Relaxed structures from a DFT study of these cases:
- Mo(CO)6 adsorbed on a full inhibitor layer of butanoic acid (bound by nPrCOOH + OH* → C4H7O2* + H2O; 4.5 per nm²) on amorphous Al2O3 with 7.2 OH per nm²
- the reaction [C4H7O2]* + Mo(CO)6 → [C4H7O2]Mo(CO)5* + CO at a full inhibitor layer of butanoic acid (bound by nPrCOOH + OH* → C4H7O2* + H2O; 4.5 per nm²) on amorphous Al2O3 with 7.2 OH per nm²
- the reaction Mo(CO)6 → Mo(CO)5* + CO at a full inhibitor layer of butanoic acid (bound by nPrCOOH + OH* → C4H7O2* + H2O; 4.5 per nm²) on amorphous Al2O3 with 7.2 OH per nm²
- Mo(CO)6 adsorbed on a full inhibitor layer of butanoic acid (bound by nPrCOOH + OH* → C4H7O2* + H2O; 4.5 per nm²), less one molecule per cell, on amorphous Al2O3 with 7.2 OH per nm²
- the reaction [C4H7O2]* + Mo(CO)6 → [C4H7O2]Mo(CO)5* + CO at a full inhibitor layer of butanoic acid (bound by nPrCOOH + OH* → C4H7O2* + H2O; 4.5 per nm²), less one molecule per cell, on amorphous Al2O3 with 7.2 OH per nm²
- the reaction Mo(CO)6 → Mo(CO)5* + CO at a full inhibitor layer of butanoic acid (bound by nPrCOOH + OH* → C4H7O2* + H2O; 4.5 per nm²), less one molecule per cell, on amorphous Al2O3 with 7.2 OH per nm²

They can include metastable forms and reference structures, such as a clean host or a free molecule. Learned potentials proposed many of the starting structures, and made any amorphous part.

A slab (Al36C25H44MoO71), relaxed in r2SCAN+rVV10 with the first 52 atoms held:
177
Lattice="10.3634 0 0 -0.0736 10.699 0 0 0 32.5" pbc="T T F"
H 0.559 4.656 6
H 9.607 0.713 6.199
H 5.632 10.403 6.731
O 0.467 5.129 6.829
O 9.748 10.666 6.761
H 9.216 6.821 7.071
O 5.081 10.394 7.52
H 5.85 3.325 7.611
H 1.074 0.032 7.696
O 8.667 6.339 7.703
O 9.895 2.857 7.856
O 7.309 9.059 7.923
O 7.394 1.112 8.008
O 5.21 2.731 8.013
O 2.407 3.369 8.13
Al 9.449 4.684 8.081
Al 1.776 5.05 8.104
O 2.843 6.349 8.106
Al 8.641 10.293 8.097
O 1.708 0.529 8.281
Al 1.059 2.227 8.485
Al 5.694 1.061 8.626
O 7.882 4.029 8.639
O 9.609 8.793 8.656
Al 8.473 2.212 8.85
Al 5.698 9.097 8.78
Al 8.071 7.672 8.858
O 3.776 9.044 9.201
Al 3.864 3.176 9.336
O 0.419 4.942 9.326
O 9.387 0.712 9.424
Al 3.141 7.388 9.432
O 4.031 1.361 9.509
O 6.329 7.542 9.528
Al 2.936 10.63 9.5
O 5.972 10.427 9.972
Al 6.879 4.149 10.114
O 0.801 2.328 10.245
O 5.134 4.168 10.174
Al 10.305 8.272 10.16
O 1.593 7.613 10.329
O 9.011 7.104 10.36
O 7.605 2.534 10.503
O 2.728 4.054 10.619
Al 0.226 0.58 10.739
O 4.096 6.629 10.674
Al 0.954 4.024 10.781
O 1.936 10.629 10.955
O 7.274 5.504 11.122
Al 5.875 6.843 11.183
O 9.971 9.604 11.252
Al 4.009 4.947 11.604
Al 8.874 5.949 11.722
Al 5.951 10.122 11.65
O 10.052 4.575 11.947
Al 8.066 1.81 12.098
Al 1.976 7.269 12.064
O 6.412 8.426 12.195
O 9.779 1.281 12.272
O 2.456 5.645 12.546
O 4.426 10.494 12.488
O 6.985 0.514 12.572
O 5.234 5.966 12.611
O 4.503 3.58 12.742
O 0.268 7.465 12.681
Al 2.561 10.38 12.683
Al 10.059 9.174 12.906
O 2.766 8.507 13.028
O 2.304 1.446 13.155
O 7.622 3.133 13.161
O 8.62 5.962 13.559
O 0.891 10.2 13.566
Al 3.484 2.547 13.701
Al 6.001 3.304 13.736
Al 0.466 1.195 13.844
Al 9.673 4.362 13.789
Al 7.081 8.474 13.88
O 8.831 8.636 14.042
Al 5.21 0.18 14.09
O 0.235 2.911 14.313
Al 2.257 5.401 14.278
Al 5.15 6.123 14.309
O 5.015 1.888 14.436
Al 10.013 7.068 14.443
O 0.557 5.514 14.539
H 1.591 3.35 14.694
O 2.575 3.707 14.722
O 3.511 6.541 14.835
O 6.514 7.11 14.813
O 6.492 9.928 14.794
O 3.56 10.13 14.822
O 5.993 4.654 14.886
Al 2.83 8.355 14.876
O 9.195 0.987 15.094
Al 7.567 5.543 15.201
O 1.07 8.001 15.23
O 8.711 4.157 15.348
H 3.068 0.003 15.393
Al 7.887 0.029 15.73
O 1.609 1.013 15.663
Al 9.476 2.63 15.831
O 9.045 6.796 16.04
H 1.115 7.702 16.191
O 6.8 1.238 16.602
O 3.357 8.363 16.647
C 1.556 1.743 16.69
O 0.584 2.527 16.933
H 3.492 2.347 17.14
O 7.449 5.81 17.098
O 8.296 9.757 17.133
C 8.547 6.427 17.172
O 8.438 2.503 17.382
C 2.963 7.41 17.441
C 7.279 2.037 17.483
O 1.79 7.017 17.483
C 2.724 1.73 17.63
H 3.12 0.71 17.651
H 5.82 10.194 17.746
H 4.938 6.706 17.751
H 6.049 8.494 17.894
H 0.381 5.062 18.071
H 3.712 4.679 18.235
C 4.012 6.801 18.326
C 7.773 9.618 18.328
H 9.998 7.366 18.418
C 6.277 9.442 18.394
C 9.256 6.571 18.459
H 6.153 3.429 18.58
H 9.189 4.415 18.572
H 5.59 1.761 18.728
C 6.481 2.389 18.693
C 9.915 5.205 18.768
C 2.418 2.241 19.026
H 2.009 3.25 18.951
C 3.619 5.486 18.972
H 4.22 7.535 19.109
H 2.565 5.53 19.249
H 8.512 6.795 19.225
H 3.594 9.455 19.192
H 0.459 1.356 19.333
O 8.494 9.62 19.327
H 4.281 0.356 19.565
H 3.358 2.332 19.579
H 1.802 0.31 19.798
C 1.454 1.344 19.785
C 5.699 9.519 19.8
H 7.822 1.262 19.948
H 8.134 2.98 19.948
C 4.26 10.006 19.857
C 7.33 2.24 19.969
H 5.534 5.192 19.96
C 0.036 5.104 20.206
C 4.466 5.2 20.199
H 5.801 8.552 20.303
H 0.517 4.139 20.375
H 0.756 5.886 20.448
H 6.31 10.213 20.376
H 4.211 4.239 20.648
O 1.488 8.312 20.67
H 1.358 1.677 20.817
H 9.57 5.179 20.91
C 0.423 8.648 20.927
H 3.861 9.93 20.87
H 4.312 5.97 20.96
C 6.517 2.38 21.245
H 5.681 1.676 21.27
H 6.116 3.386 21.354
C 8.078 7.396 21.605
Mo 8.932 9.242 21.597
O 7.506 6.409 21.748
C 9.573 0.471 21.972
H 7.14 2.182 22.117
O 9.789 1.529 22.357
C 7.212 9.799 22.522
O 6.293 10.067 23.153
C 9.589 8.827 23.386
O 9.986 8.573 24.437

A slab (Al36C22H38MoO71), relaxed in r2SCAN+rVV10 with the first 52 atoms held:
168
Lattice="10.3634 0 0 -0.0736 10.699 0 0 0 32.5" pbc="T T F"
H 0.559 4.656 6
H 9.607 0.713 6.199
H 5.632 10.403 6.731
O 0.467 5.129 6.829
O 9.748 10.666 6.761
H 9.216 6.821 7.071
O 5.081 10.394 7.52
H 5.85 3.325 7.611
H 1.074 0.032 7.696
O 8.667 6.339 7.703
O 9.895 2.857 7.856
O 7.309 9.059 7.923
O 7.394 1.112 8.008
O 5.21 2.731 8.013
O 2.407 3.369 8.13
Al 9.449 4.684 8.081
Al 1.776 5.05 8.104
O 2.843 6.349 8.106
Al 8.641 10.293 8.097
O 1.708 0.529 8.281
Al 1.059 2.227 8.485
Al 5.694 1.061 8.626
O 7.882 4.029 8.639
O 9.609 8.793 8.656
Al 8.473 2.212 8.85
Al 5.698 9.097 8.78
Al 8.071 7.672 8.858
O 3.776 9.044 9.201
Al 3.864 3.176 9.336
O 0.419 4.942 9.326
O 9.387 0.712 9.424
Al 3.141 7.388 9.432
O 4.031 1.361 9.509
O 6.329 7.542 9.528
Al 2.936 10.63 9.5
O 5.972 10.427 9.972
Al 6.879 4.149 10.114
O 0.801 2.328 10.245
O 5.134 4.168 10.174
Al 10.305 8.272 10.16
O 1.593 7.613 10.329
O 9.011 7.104 10.36
O 7.605 2.534 10.503
O 2.728 4.054 10.619
Al 0.226 0.58 10.739
O 4.096 6.629 10.674
Al 0.954 4.024 10.781
O 1.936 10.629 10.955
O 7.274 5.504 11.122
Al 5.875 6.843 11.183
O 9.971 9.604 11.252
Al 4.009 4.947 11.604
Al 8.884 5.93 11.684
Al 5.9 10.144 11.653
O 10.07 4.572 11.941
Al 8.062 1.809 12.105
Al 1.995 7.291 12.088
O 6.366 8.433 12.154
O 9.783 1.297 12.274
O 4.387 10.515 12.539
O 6.956 0.527 12.553
O 2.483 5.659 12.561
O 5.243 5.962 12.615
O 0.296 7.478 12.699
Al 2.522 10.399 12.684
O 4.493 3.592 12.807
Al 10.074 9.174 12.899
O 2.74 8.539 13.096
O 2.32 1.437 13.243
O 7.617 3.131 13.169
O 8.635 5.975 13.48
O 0.87 10.227 13.566
Al 3.508 2.53 13.785
Al 6.015 3.322 13.775
Al 9.725 4.388 13.782
Al 7.072 8.465 13.801
Al 0.445 1.213 13.897
O 8.81 8.654 13.974
Al 5.236 0.151 14.127
Al 2.28 5.397 14.295
Al 5.149 6.131 14.314
O 0.203 2.928 14.361
O 5.063 1.879 14.495
O 0.582 5.547 14.518
Al 10.005 7.079 14.458
O 6.542 9.886 14.729
H 1.619 3.348 14.804
O 2.586 3.707 14.786
O 6.509 7.133 14.792
O 6.058 4.704 14.915
O 3.517 6.556 14.859
O 9.089 1.023 15.03
Al 2.829 8.341 14.968
O 3.828 9.934 15.028
Al 7.664 5.655 15.056
O 8.711 4.245 15.317
O 1.016 8.06 15.283
O 1.36 0.986 15.726
Al 7.884 10.576 15.651
Al 9.29 2.655 15.782
O 8.891 6.75 15.917
H 3.978 10.092 16.018
H 0.794 8.278 16.212
H 8.601 7.596 16.296
O 8.645 9.388 16.714
O 6.853 0.764 16.774
C 1.124 1.486 16.847
O 3.083 8.181 16.812
O 0.191 2.345 17.07
O 7.952 2.654 17.129
C 6.987 1.888 17.354
H 5.305 4.094 17.437
O 1.609 5.214 17.384
O 4.388 9.842 17.531
C 3.92 8.698 17.644
H 3.005 1.262 17.752
C 9.338 9.444 17.837
O 0.044 8.863 17.943
C 1.963 1.043 18.008
H 1.84 10.648 18.021
H 5.061 1.663 18.152
C 1.002 5.337 18.339
H 5.01 7.046 18.312
C 5.948 2.265 18.359
C 5.637 3.756 18.424
H 6.553 4.308 18.649
O 7.848 6.974 18.646
H 8.991 0.586 18.774
C 4.344 7.791 18.77
H 7.614 10.125 18.857
C 8.698 10.224 18.959
C 8.778 6.512 19.127
H 3.466 7.23 19.098
H 3.644 3.508 19.227
H 6.328 1.918 19.33
H 1.66 2.704 19.335
C 1.598 1.612 19.367
C 4.567 4.042 19.466
H 4.331 5.104 19.517
H 0.553 1.384 19.589
H 5.946 8.965 19.556
C 5.042 8.478 19.931
O 8.711 2.885 19.974
C 9.318 3.854 19.977
Mo -0.028 5.619 20.121
H 3.546 1.276 20.265
H 4.402 9.278 20.315
C 1.042 7.349 20.418
C 9.154 9.83 20.356
C 2.495 1.052 20.462
H 4.883 3.722 20.463
H 9.05 8.747 20.47
H 10.219 10.043 20.47
H 2.325 10.665 20.516
H 6.03 6.695 20.682
O 1.693 8.25 20.677
C 5.392 7.504 21.048
C 1.434 4.674 21.207
H 7.282 10.334 21.327
H 8.569 0.912 21.408
H 2.242 1.464 21.44
C 8.351 10.531 21.443
H 4.492 7.046 21.467
O 2.229 4.167 21.852
C 9.333 6.019 21.853
H 5.921 8.002 21.863
H 8.648 10.184 22.434
O 8.766 6.268 22.815

A slab (Al36C22H38MoO71), relaxed in r2SCAN+rVV10 with the first 52 atoms held:
168
Lattice="10.3634 0 0 -0.0736 10.699 0 0 0 32.5" pbc="T T F"
H 0.559 4.656 6
H 9.607 0.713 6.199
H 5.632 10.403 6.731
O 0.467 5.129 6.829
O 9.748 10.666 6.761
H 9.216 6.821 7.071
O 5.081 10.394 7.52
H 5.85 3.325 7.611
H 1.074 0.032 7.696
O 8.667 6.339 7.703
O 9.895 2.857 7.856
O 7.309 9.059 7.923
O 7.394 1.112 8.008
O 5.21 2.731 8.013
O 2.407 3.369 8.13
Al 9.449 4.684 8.081
Al 1.776 5.05 8.104
O 2.843 6.349 8.106
Al 8.641 10.293 8.097
O 1.708 0.529 8.281
Al 1.059 2.227 8.485
Al 5.694 1.061 8.626
O 7.882 4.029 8.639
O 9.609 8.793 8.656
Al 8.473 2.212 8.85
Al 5.698 9.097 8.78
Al 8.071 7.672 8.858
O 3.776 9.044 9.201
Al 3.864 3.176 9.336
O 0.419 4.942 9.326
O 9.387 0.712 9.424
Al 3.141 7.388 9.432
O 4.031 1.361 9.509
O 6.329 7.542 9.528
Al 2.936 10.63 9.5
O 5.972 10.427 9.972
Al 6.879 4.149 10.114
O 0.801 2.328 10.245
O 5.134 4.168 10.174
Al 10.305 8.272 10.16
O 1.593 7.613 10.329
O 9.011 7.104 10.36
O 7.605 2.534 10.503
O 2.728 4.054 10.619
Al 0.226 0.58 10.739
O 4.096 6.629 10.674
Al 0.954 4.024 10.781
O 1.936 10.629 10.955
O 7.274 5.504 11.122
Al 5.875 6.843 11.183
O 9.971 9.604 11.252
Al 4.009 4.947 11.604
Al 8.888 5.93 11.685
Al 5.893 10.142 11.652
O 10.066 4.565 11.937
Al 8.056 1.809 12.106
Al 1.996 7.287 12.083
O 6.368 8.437 12.16
O 9.774 1.291 12.28
O 4.38 10.517 12.537
O 6.926 0.544 12.563
O 2.487 5.658 12.563
O 5.243 5.963 12.618
O 0.292 7.46 12.677
Al 2.522 10.398 12.676
O 4.495 3.59 12.8
Al 10.085 9.161 12.897
O 2.737 8.54 13.085
O 2.32 1.437 13.239
O 7.623 3.136 13.17
O 8.63 5.96 13.48
O 0.873 10.225 13.564
Al 3.51 2.528 13.778
Al 6.016 3.325 13.768
Al 9.712 4.372 13.776
Al 7.082 8.464 13.809
Al 0.449 1.209 13.897
O 8.821 8.632 13.965
Al 5.262 0.152 14.113
Al 2.276 5.401 14.296
Al 5.151 6.133 14.319
O 0.205 2.921 14.357
Al 9.999 7.064 14.443
O 5.062 1.88 14.488
O 0.575 5.529 14.509
O 6.571 9.894 14.73
H 1.627 3.35 14.802
O 2.592 3.709 14.787
O 6.514 7.129 14.791
O 6.056 4.699 14.921
O 3.517 6.555 14.868
Al 2.833 8.338 14.956
O 3.904 9.877 15.036
O 9.104 1.021 15.076
Al 7.666 5.65 15.063
O 1.011 8.049 15.232
O 8.709 4.233 15.327
O 1.39 0.994 15.724
Al 7.869 10.598 15.692
Al 9.332 2.661 15.804
O 8.894 6.747 15.916
H 4.142 9.95 16.024
H 0.792 8.251 16.169
H 8.605 7.592 16.298
O 6.789 0.838 16.729
C 1.196 1.531 16.836
O 2.963 8.204 16.812
O 8.587 9.39 16.765
O 0.272 2.4 17.063
H 4.958 2.646 17.097
C 6.922 2 17.232
O 7.995 2.646 17.167
O 1.343 5.588 17.478
O 4.439 9.71 17.542
H 3.095 1.064 17.629
H 6.355 4.619 17.747
C 3.656 8.764 17.736
O 0.109 8.839 17.795
C 9.446 9.505 17.764
C 5.717 2.593 17.89
C 2.062 1.104 17.986
H 1.797 0.053 18.165
H 3.915 4.694 18.31
H 8.925 0.733 18.44
C 0.72 5.697 18.424
C 5.944 3.957 18.512
O 7.456 6.812 18.508
H 5.333 1.854 18.602
H 6.985 9.787 18.874
C 9.045 10.444 18.869
H 3.257 7.141 19.036
H 2.221 2.944 19.084
C 4.672 4.558 19.088
C 8.367 6.456 19.101
C 3.411 8.22 19.12
C 1.933 1.905 19.269
H 6.706 3.879 19.292
H 2.439 8.629 19.421
H 4.875 5.535 19.532
H 0.886 1.927 19.571
C 7.789 9.942 19.598
H 9.879 10.547 19.563
H 5.435 8.143 19.823
H 4.247 3.921 19.867
O 9.016 2.781 20.028
C 9.375 3.865 20.002
H 8.01 8.965 20.039
H 3.83 1.255 20.115
C 4.475 8.558 20.148
Mo 9.984 5.804 20.185
H 4.609 9.641 20.175
H 7.067 1.143 20.288
C 2.774 1.31 20.391
H 2.447 0.292 20.622
C 7.403 0.189 20.698
C 0.18 7.725 20.656
O 0.46 8.761 21.049
C 1.27 5.116 21.191
H 2.699 1.902 21.305
H 6.501 10.451 21.257
H 8.21 0.404 21.402
H 4.001 6.944 21.522
C 4.118 8.031 21.531
O 2.193 4.712 21.731
C 8.857 5.86 21.885
H 3.175 8.459 21.883
H 4.888 8.273 22.266
O 8.203 5.889 22.823

A slab (Al36C16H38O65), relaxed in r2SCAN+rVV10 with the first 52 atoms held:
155
Lattice="10.3634 0 0 -0.0736 10.699 0 0 0 30" pbc="T T F"
H 0.559 4.656 6
H 9.607 0.713 6.199
H 5.632 10.403 6.731
O 0.467 5.129 6.829
O 9.748 10.666 6.761
H 9.216 6.821 7.071
O 5.081 10.394 7.52
H 5.85 3.325 7.611
H 1.074 0.032 7.696
O 8.667 6.339 7.703
O 9.895 2.857 7.856
O 7.309 9.059 7.923
O 7.394 1.112 8.008
O 5.21 2.731 8.013
O 2.407 3.369 8.13
Al 9.449 4.684 8.081
Al 1.776 5.05 8.104
O 2.843 6.349 8.106
Al 8.641 10.293 8.097
O 1.708 0.529 8.281
Al 1.059 2.227 8.485
Al 5.694 1.061 8.626
O 7.882 4.029 8.639
O 9.609 8.793 8.656
Al 8.473 2.212 8.85
Al 5.698 9.097 8.78
Al 8.071 7.672 8.858
O 3.776 9.044 9.201
Al 3.864 3.176 9.336
O 0.419 4.942 9.326
O 9.387 0.712 9.424
Al 3.141 7.388 9.432
O 4.031 1.361 9.509
O 6.329 7.542 9.528
Al 2.936 10.63 9.5
O 5.972 10.427 9.972
Al 6.879 4.149 10.114
O 0.801 2.328 10.245
O 5.134 4.168 10.174
Al 10.305 8.272 10.16
O 1.593 7.613 10.329
O 9.011 7.104 10.36
O 7.605 2.534 10.503
O 2.728 4.054 10.619
Al 0.226 0.58 10.739
O 4.096 6.629 10.674
Al 0.954 4.024 10.781
O 1.936 10.629 10.955
O 7.274 5.504 11.122
Al 5.875 6.843 11.183
O 9.971 9.604 11.252
Al 4.009 4.947 11.604
Al 8.887 5.934 11.687
Al 5.899 10.142 11.654
O 10.065 4.567 11.938
Al 8.061 1.807 12.102
Al 1.989 7.287 12.083
O 6.368 8.434 12.164
O 9.78 1.294 12.279
O 4.386 10.514 12.544
O 6.952 0.529 12.555
O 2.48 5.657 12.559
O 5.24 5.961 12.617
O 0.285 7.457 12.678
Al 2.523 10.394 12.676
O 4.491 3.59 12.8
Al 10.081 9.16 12.899
O 2.735 8.536 13.085
O 2.32 1.433 13.235
O 7.617 3.133 13.163
O 8.629 5.959 13.484
O 0.872 10.223 13.566
Al 3.506 2.527 13.777
Al 6.013 3.321 13.765
Al 9.707 4.371 13.775
Al 7.078 8.471 13.815
Al 0.454 1.207 13.896
O 8.818 8.631 13.972
Al 5.242 0.144 14.131
O 0.213 2.924 14.349
Al 2.269 5.396 14.288
Al 5.145 6.131 14.317
O 5.056 1.877 14.484
O 0.571 5.529 14.523
Al 9.992 7.064 14.454
O 6.566 9.901 14.742
H 1.616 3.348 14.787
O 2.586 3.707 14.783
O 6.506 7.13 14.79
O 6.049 4.697 14.919
O 3.509 6.548 14.868
Al 2.823 8.33 14.959
O 3.887 9.87 15.042
O 9.122 1.024 15.085
Al 7.66 5.646 15.059
O 1.005 8.047 15.233
O 8.696 4.22 15.317
O 1.422 1.002 15.731
Al 7.862 10.622 15.697
Al 9.355 2.668 15.809
O 8.874 6.743 15.924
H 4.111 9.957 16.036
H 0.774 8.278 16.164
H 8.588 7.582 16.319
O 6.777 0.907 16.697
C 1.234 1.569 16.829
O 2.965 8.184 16.819
O 8.555 9.428 16.805
O 0.315 2.444 17.037
H 5.043 2.799 17.12
C 6.967 2.04 17.247
O 8.076 2.623 17.22
O 4.378 9.753 17.54
H 3.128 1.141 17.668
C 3.608 8.795 17.744
O 0.149 8.894 17.713
H 6.596 4.664 17.842
C 9.471 9.53 17.754
C 5.794 2.685 17.913
C 2.088 1.187 18.002
H 1.827 0.143 18.219
H 4.132 4.89 18.272
H 9.214 0.778 18.508
H 5.364 1.956 18.609
C 6.095 4.021 18.571
H 6.998 10.15 18.783
C 9.137 10.451 18.899
H 2.23 3.073 19.019
C 4.837 4.703 19.086
H 3.185 7.224 19.105
C 3.337 8.306 19.144
C 1.923 2.048 19.244
H 6.812 3.878 19.384
H 2.358 8.721 19.418
H 0.864 2.106 19.507
H 5.074 5.663 19.549
C 7.779 10.163 19.547
H 9.943 10.383 19.633
H 4.328 4.089 19.834
H 5.351 8.247 19.878
H 7.799 9.162 19.989
H 4.545 9.774 20.126
H 3.789 1.444 20.185
H 7.495 1.504 20.189
C 4.394 8.693 20.165
C 2.722 1.499 20.418
C 7.522 0.497 20.615
H 2.398 0.486 20.672
H 6.549 0.298 21.07
H 2.605 2.12 21.308
H 8.269 0.501 21.413
H 3.876 7.177 21.629
C 4.013 8.26 21.573
H 3.073 8.725 21.883
H 4.779 8.537 22.299

A slab (Al36C16H38O65), relaxed in r2SCAN+rVV10 with the first 52 atoms held:
155
Lattice="10.3634 0 0 -0.0736 10.699 0 0 0 30" pbc="T T F"
H 0.559 4.656 6
H 9.607 0.713 6.199
H 5.632 10.403 6.731
O 0.467 5.129 6.829
O 9.748 10.666 6.761
H 9.216 6.821 7.071
O 5.081 10.394 7.52
H 5.85 3.325 7.611
H 1.074 0.032 7.696
O 8.667 6.339 7.703
O 9.895 2.857 7.856
O 7.309 9.059 7.923
O 7.394 1.112 8.008
O 5.21 2.731 8.013
O 2.407 3.369 8.13
Al 9.449 4.684 8.081
Al 1.776 5.05 8.104
O 2.843 6.349 8.106
Al 8.641 10.293 8.097
O 1.708 0.529 8.281
Al 1.059 2.227 8.485
Al 5.694 1.061 8.626
O 7.882 4.029 8.639
O 9.609 8.793 8.656
Al 8.473 2.212 8.85
Al 5.698 9.097 8.78
Al 8.071 7.672 8.858
O 3.776 9.044 9.201
Al 3.864 3.176 9.336
O 0.419 4.942 9.326
O 9.387 0.712 9.424
Al 3.141 7.388 9.432
O 4.031 1.361 9.509
O 6.329 7.542 9.528
Al 2.936 10.63 9.5
O 5.972 10.427 9.972
Al 6.879 4.149 10.114
O 0.801 2.328 10.245
O 5.134 4.168 10.174
Al 10.305 8.272 10.16
O 1.593 7.613 10.329
O 9.011 7.104 10.36
O 7.605 2.534 10.503
O 2.728 4.054 10.619
Al 0.226 0.58 10.739
O 4.096 6.629 10.674
Al 0.954 4.024 10.781
O 1.936 10.629 10.955
O 7.274 5.504 11.122
Al 5.875 6.843 11.183
O 9.971 9.604 11.252
Al 4.009 4.947 11.604
Al 5.897 10.136 11.645
Al 8.884 5.934 11.686
O 10.067 4.573 11.938
Al 8.05 1.806 12.11
Al 1.991 7.289 12.081
O 6.371 8.438 12.164
O 9.768 1.285 12.28
O 4.387 10.528 12.505
O 6.924 0.532 12.578
O 2.476 5.656 12.553
O 5.244 5.963 12.613
O 0.294 7.474 12.696
Al 2.532 10.402 12.69
O 4.484 3.599 12.811
Al 10.082 9.174 12.901
O 2.744 8.538 13.07
O 2.314 1.447 13.238
O 7.604 3.133 13.163
O 8.633 5.977 13.48
O 0.876 10.229 13.577
Al 3.502 2.534 13.793
Al 6.008 3.336 13.776
Al 9.717 4.389 13.778
Al 7.078 8.483 13.817
Al 0.452 1.214 13.9
O 8.817 8.656 13.977
Al 5.269 0.176 14.08
O 0.197 2.927 14.346
Al 2.275 5.402 14.284
Al 5.147 6.142 14.312
O 5.065 1.891 14.493
O 0.578 5.54 14.525
Al 10.009 7.079 14.464
H 1.612 3.357 14.801
O 2.579 3.715 14.792
O 3.512 6.559 14.847
O 6.505 7.145 14.791
O 6.546 9.904 14.761
O 6.052 4.716 14.917
Al 2.838 8.354 14.939
O 3.8 9.977 14.94
O 9.098 1.021 15.073
Al 7.661 5.661 15.054
O 8.693 4.239 15.304
O 1.037 8.05 15.264
Al 7.879 10.59 15.704
O 1.401 1.025 15.764
Al 9.305 2.671 15.787
O 8.881 6.752 15.92
H 3.874 10.209 15.926
H 0.805 8.293 16.192
H 8.603 7.596 16.308
O 3.162 8.222 16.772
O 8.626 9.377 16.759
O 6.879 0.775 16.868
C 1.18 1.597 16.855
O 0.242 2.455 17.039
O 8.026 2.646 17.183
C 7.06 1.895 17.445
O 4.223 10.07 17.437
H 5.275 4.058 17.554
C 3.879 8.889 17.604
O 0.19 8.878 17.746
H 3.069 1.372 17.759
C 9.484 9.464 17.762
C 2.022 1.256 18.05
H 1.908 0.176 18.201
H 5.193 1.694 18.406
H 4.929 7.285 18.436
C 6.088 2.311 18.505
C 5.786 3.81 18.49
H 6.733 4.356 18.484
H 9.341 0.654 18.667
C 4.337 8.126 18.822
C 9.044 10.308 18.932
H 7.956 10.246 19.015
H 1.89 3.089 19.163
H 5.906 9.507 19.237
C 1.706 2.023 19.323
H 3.46 7.67 19.292
H 0.639 1.944 19.545
H 6.554 2.041 19.463
H 3.978 3.723 19.689
C 4.941 4.235 19.682
H 4.744 5.307 19.663
C 5.156 8.948 19.803
H 0.437 10.007 20.122
C 9.718 9.943 20.246
H 3.593 1.561 20.303
H 4.515 9.701 20.271
H 6.506 7.362 20.406
C 2.52 1.51 20.504
H 9.502 8.895 20.474
H 5.447 4.005 20.624
H 2.285 0.464 20.718
C 5.827 8.086 20.864
H 9.566 1.184 21.192
C 9.326 0.136 21.387
H 2.322 2.088 21.409
H 5.092 7.524 21.446
H 8.244 0.065 21.524
H 6.409 8.691 21.562
H 9.726 10.555 22.329
